Relaxed surfaces of YLuCo4 (F-43m)

Miller indices refer to the conventional cell with roughly a = 7.1 Å. A slab's termination, or an adsorbate's site, needn't be the most stable one. Unless it was free, the lattice is the bulk crystal's, which may come from another functional.

A (111) slab (24 Co, 6 Lu and 6 Y atoms, net moment 30 μB), relaxed in r2SCAN with the first 14 atoms held:
36
Lattice="5.0276 0 0 0 8.708 0 0 0 27.615" pbc="T T F"
Co 2.514 1.451 11.755
Co 0 5.805 11.755
Y 0 2.903 12.273
Y 2.514 7.257 12.273
Co 1.253 0.723 13.814
Co 3.774 0.723 13.814
Co 2.514 2.907 13.814
Co 1.261 5.078 13.814
Co 3.767 5.078 13.814
Co 0 7.261 13.814
Lu 0 2.903 15.352
Lu 2.514 7.257 15.352
Co 0 0 15.86
Co 2.514 4.354 15.86
Co 0 2.893 8.007
Y 2.514 4.467 8
Y 0 8.599 8.026
Co 0 4.484 9.641
Co 1.269 6.553 9.649
Co 3.758 6.553 9.649
Co 2.514 8.631 9.633
Co 1.335 2.109 9.65
Co 3.693 2.109 9.65
Lu 2.514 4.357 11.175
Lu 0 8.704 11.17
Y 2.514 1.446 16.423
Y 0 5.812 16.426
Co 0 1.321 18.003
Co 1.332 3.692 17.989
Co 3.695 3.692 17.989
Co 2.514 5.885 18.008
Co 1.271 7.962 18
Co 3.757 7.962 18
Lu 0 5.879 19.532
Lu 2.514 1.381 19.558
Co 0 2.908 19.635

A (111) slab (12 Co, 3 Lu and 3 Y atoms, net moment 14.6 μB), relaxed in r2SCAN with the first 8 atoms held:
18
Lattice="5.0276 0 0 -2.5138 4.354 0 0 0 27.0973" pbc="T T F"
Co 2.514 1.451 11.237
Y 0 2.903 11.755
Co 1.253 0.723 13.296
Co 3.774 0.723 13.296
Co 2.514 2.907 13.296
Lu 0 2.903 14.834
Co 0 0 15.342
Y 2.514 1.451 15.86
Y 0 0 7.524
Co 2.514 0.008 9.101
Co 1.264 2.173 9.101
Co 3.763 2.173 9.101
Lu 0 0 10.639
Co 0 1.404 17.427
Co -1.298 3.652 17.427
Co 1.298 3.652 17.427
Lu 2.514 1.451 19.023
Co 0 2.903 19.107

A (100) slab (24 Co, 6 Lu and 6 Y atoms, net moment 29.5 μB), relaxed in r2SCAN:
36
Lattice="7.1101 0 0 0 7.1101 0 0 0 25.9651" pbc="T T F"
Lu 5.333 1.778 7.719
Co 2.798 1.008 8.72
Co 0.757 2.547 8.72
Co 6.102 4.312 8.712
Co 4.563 6.353 8.712
Y 3.142 3.962 8.924
Y 0.413 6.703 8.924
Co 4.491 0.951 10.312
Co 6.175 2.604 10.312
Co 0.85 4.405 10.387
Co 2.705 6.26 10.387
Lu 1.778 1.778 11.122
Lu 5.333 5.333 11.088
Co 6.291 0.827 12.045
Co 4.374 2.728 12.045
Co 2.656 4.451 12.071
Co 0.899 6.214 12.071
Y 3.629 0 12.983
Y 7.036 3.555 12.983
Co 0.899 0.896 13.894
Co 2.656 2.659 13.894
Co 4.374 4.382 13.92
Co 6.291 6.283 13.92
Lu 1.778 5.333 14.843
Lu 5.333 1.778 14.878
Co 2.705 0.85 15.578
Co 0.85 2.705 15.578
Co 6.175 4.506 15.653
Co 4.491 6.159 15.653
Y 0.413 0.407 17.041
Y 3.142 3.148 17.041
Co 0.757 4.563 17.245
Co 2.798 6.103 17.245
Co 4.563 0.757 17.253
Co 6.102 2.798 17.253
Lu 5.333 5.333 18.246

A (311) slab (40 Co, 10 Lu and 10 Y atoms, net moment 49.6 μB), relaxed in r2SCAN with the first 18 atoms held:
60
Lattice="8.708 0 0 2.9027 9.6271 0 0 0 26.0189" pbc="T T F"
Lu 5.805 0.875 11.134
Lu 7.257 5.689 11.134
Co 1.456 2.187 11.938
Co 2.907 7 11.938
Y 5.805 3.501 12.742
Y 7.257 8.314 12.742
Co 3.626 1.532 13.006
Co 7.98 1.528 13.013
Co 8.708 3.942 13.013
Co 5.078 6.346 13.006
Co 9.432 6.342 13.013
Co 10.159 8.756 13.013
Lu 2.903 4.376 13.278
Lu 4.354 9.19 13.278
Co 5.81 0.874 14.081
Co 7.261 5.687 14.081
Y 1.451 2.188 14.886
Y 2.903 7.002 14.886
Co 10.053 4.826 7.985
Y 4.594 1.306 8.122
Y 6.104 5.976 8.084
Lu 1.413 2.128 8.73
Co 3.607 4.173 8.695
Lu 2.939 7.055 8.731
Co 7.996 4.126 8.925
Co 8.776 6.573 8.937
Co 5.351 8.897 8.914
Co 7.246 1.753 8.999
Co 9.453 9.048 8.991
Co 5.757 3.531 9.712
Co 7.338 8.259 9.714
Y 1.543 4.785 10.624
Y 2.993 9.598 10.62
Co 2.946 0.548 10.793
Co 3.671 2.806 10.762
Co 4.406 5.281 10.783
Co 5.062 7.553 10.802
Co 8.047 2.805 10.957
Co 9.531 7.645 10.963
Co 7.874 0.254 15.072
Co 9.344 5.078 15.076
Co 3.649 0.286 15.234
Co 4.337 2.547 15.235
Co 5.112 5.112 15.247
Co 5.787 7.382 15.246
Lu 7.164 3.117 15.43
Lu 8.625 7.906 15.396
Co 2.929 4.312 16.338
Co 4.254 9.257 16.339
Co 10.834 8.473 17.041
Co 8.632 1.345 17.107
Co 9.431 3.845 17.075
Co 10.119 6.228 17.082
Co 5.062 3.767 17.163
Co 6.217 8.636 17.16
Y 5.77 0.775 17.412
Y 7.314 5.837 17.453
Lu 4.068 6.556 17.816
Lu 2.598 1.921 17.85
Co 7.391 3.079 18.022

A (331) slab (28 Co, 7 Lu and 7 Y atoms, net moment 34.7 μB), relaxed in r2SCAN with the first 16 atoms held:
42
Lattice="5.0276 0 0 2.5138 10.9574 0 0 0 26.5112" pbc="T T F"
Y 2.514 4.037 11.113
Co 1.261 1.439 11.725
Co 3.767 1.439 11.725
Co 2.514 6.922 11.721
Lu 2.514 9.804 12.337
Co 5.028 3.464 12.543
Y 5.028 8.074 12.744
Co 2.514 0.002 13.352
Co 3.774 5.476 13.357
Co 6.281 5.476 13.357
Lu 2.514 2.884 13.968
Co 2.514 7.501 14.175
Y 5.028 1.153 14.376
Co 5.028 4.039 14.983
Co 3.767 9.513 14.988
Co 6.288 9.513 14.988
Y 5.028 6.918 7.705
Co 5.028 2.708 7.886
Co 1.279 4.481 8.588
Co 3.749 4.481 8.588
Co 5.028 9.643 8.809
Lu 2.514 1.803 8.925
Y 2.514 10.713 9.136
Co 2.514 6.381 9.212
Co 5.028 2.767 10.125
Co 3.727 8.278 10.085
Co 6.328 8.278 10.085
Lu 5.028 5.799 10.668
Co 5.028 10.469 10.935
Lu 5.028 7.018 15.619
Co 2.514 0.484 15.824
Y 2.514 5.176 15.98
Co 1.223 2.65 16.65
Co 3.805 2.65 16.65
Co 2.514 8.226 16.697
Lu 5.028 0.211 17.392
Co 5.028 4.614 17.486
Co 2.514 1.27 17.962
Co 3.743 6.538 17.981
Co 6.312 6.538 17.981
Y 5.028 9.092 18.086
Lu 2.514 3.991 18.886
